Relaxed structures: P63/mmc MoS2(0001) on Fm-3m Ar(111)

4 cells of MoS2(0001) on 3 of Ar(111), with [2-1-10] along [1-21]; the film is strained by −0.1% and −0.1% in the plane and +0.6% along its normal. The learned potential PET-MAD placed the film on the substrate, for up to three pairs of terminations. DFT then relaxed up to 6 Å on each side of the interface, with the rest of the substrate held and the rest of the film rigid, and the same atoms of each slab alone.

The interface (21 Ar, 16 Mo and 32 S atoms), relaxed in r2SCAN+rVV10:
69
Lattice="0 6.3399 0 -5.4905 -3.1699 0 0 0 57.6" pbc="T T F"
Ar -3.694 -0.013 6.859
Ar -0.034 -0.013 6.859
Ar -1.864 3.157 6.859
Ar -3.703 -2.132 9.948
Ar -1.873 1.038 9.948
Ar -0.043 4.208 9.948
Ar -1.83 -1.057 13.088
Ar -3.66 2.113 13.088
Ar 0 2.113 13.088
Ar -3.66 0 16.076
Ar 0 0 16.076
Ar -1.83 3.17 16.076
Ar -3.66 -2.113 19.065
Ar -1.83 1.057 19.065
Ar 0 4.227 19.065
Ar -4.959 -1.257 22.322
Ar -3.129 1.906 22.312
Ar -1.292 5.08 22.322
Ar -1.232 0.818 25.395
Ar -3.044 3.954 25.375
Ar -4.886 0.807 25.458
S -3.489 -1.629 29.028
S -0.742 -0.047 29.027
S -3.486 1.539 29.025
S -0.744 3.123 29.025
Mo -5.318 -1.631 30.584
Mo -2.572 -0.045 30.584
Mo -5.317 1.538 30.582
Mo -2.573 3.124 30.583
S -3.488 -1.631 32.141
S -0.742 -0.047 32.141
S -3.487 1.539 32.14
S -0.743 3.124 32.14
S -5.318 -1.633 35.248
S -2.573 -0.048 35.248
S -5.318 1.537 35.248
S -2.573 3.122 35.248
Mo -3.488 -1.634 36.805
Mo -0.742 -0.049 36.805
Mo -3.488 1.536 36.805
Mo -0.742 3.121 36.805
S -5.318 -1.634 38.364
S -2.573 -0.049 38.364
S -5.318 1.536 38.364
S -2.573 3.121 38.364
S -3.499 -1.654 41.493
S -0.754 -0.069 41.493
S -3.499 1.516 41.493
S -0.754 3.101 41.493
Mo -5.33 -1.653 43.051
Mo -2.584 -0.068 43.051
Mo -5.33 1.517 43.051
Mo -2.584 3.102 43.051
S -3.499 -1.653 44.609
S -0.753 -0.068 44.609
S -3.499 1.517 44.609
S -0.753 3.102 44.609
S -5.329 -1.65 47.658
S -2.583 -0.065 47.658
S -5.329 1.52 47.658
S -2.583 3.105 47.658
Mo -3.498 -1.653 49.215
Mo -0.752 -0.068 49.215
Mo -3.498 1.517 49.215
Mo -0.752 3.102 49.215
S -5.328 -1.652 50.772
S -2.582 -0.067 50.772
S -5.328 1.518 50.772
S -2.582 3.103 50.772

The strained slab of P63/mmc MoS2(0001) alone (16 Mo and 32 S atoms), relaxed in r2SCAN+rVV10:
48
Lattice="0 6.3399 0 -5.4905 -3.1699 0 0 0 35.84" pbc="T T F"
S -3.487 -1.634 7.077
S -0.742 -0.049 7.077
S -3.487 1.536 7.077
S -0.742 3.12 7.076
Mo -5.318 -1.635 8.633
Mo -2.573 -0.05 8.633
Mo -5.318 1.535 8.633
Mo -2.573 3.12 8.633
S -3.487 -1.634 10.189
S -0.742 -0.049 10.19
S -3.487 1.535 10.19
S -0.742 3.121 10.19
S -5.316 -1.635 13.24
S -2.571 -0.05 13.24
S -5.316 1.535 13.24
S -2.571 3.12 13.24
Mo -3.486 -1.636 14.798
Mo -0.741 -0.051 14.798
Mo -3.486 1.534 14.798
Mo -0.741 3.119 14.798
S -5.317 -1.636 16.356
S -2.571 -0.051 16.356
S -5.317 1.534 16.356
S -2.571 3.119 16.356
S -3.497 -1.656 19.485
S -0.752 -0.071 19.485
S -3.497 1.514 19.485
S -0.752 3.099 19.485
Mo -5.328 -1.655 21.043
Mo -2.583 -0.07 21.043
Mo -5.328 1.515 21.043
Mo -2.583 3.1 21.043
S -3.497 -1.655 22.601
S -0.752 -0.07 22.601
S -3.497 1.515 22.601
S -0.752 3.1 22.601
S -5.327 -1.652 25.65
S -2.582 -0.067 25.65
S -5.327 1.518 25.65
S -2.582 3.103 25.65
Mo -3.496 -1.655 27.207
Mo -0.751 -0.07 27.207
Mo -3.496 1.515 27.207
Mo -0.751 3.1 27.207
S -5.326 -1.654 28.764
S -2.58 -0.069 28.764
S -5.326 1.516 28.764
S -2.58 3.101 28.764
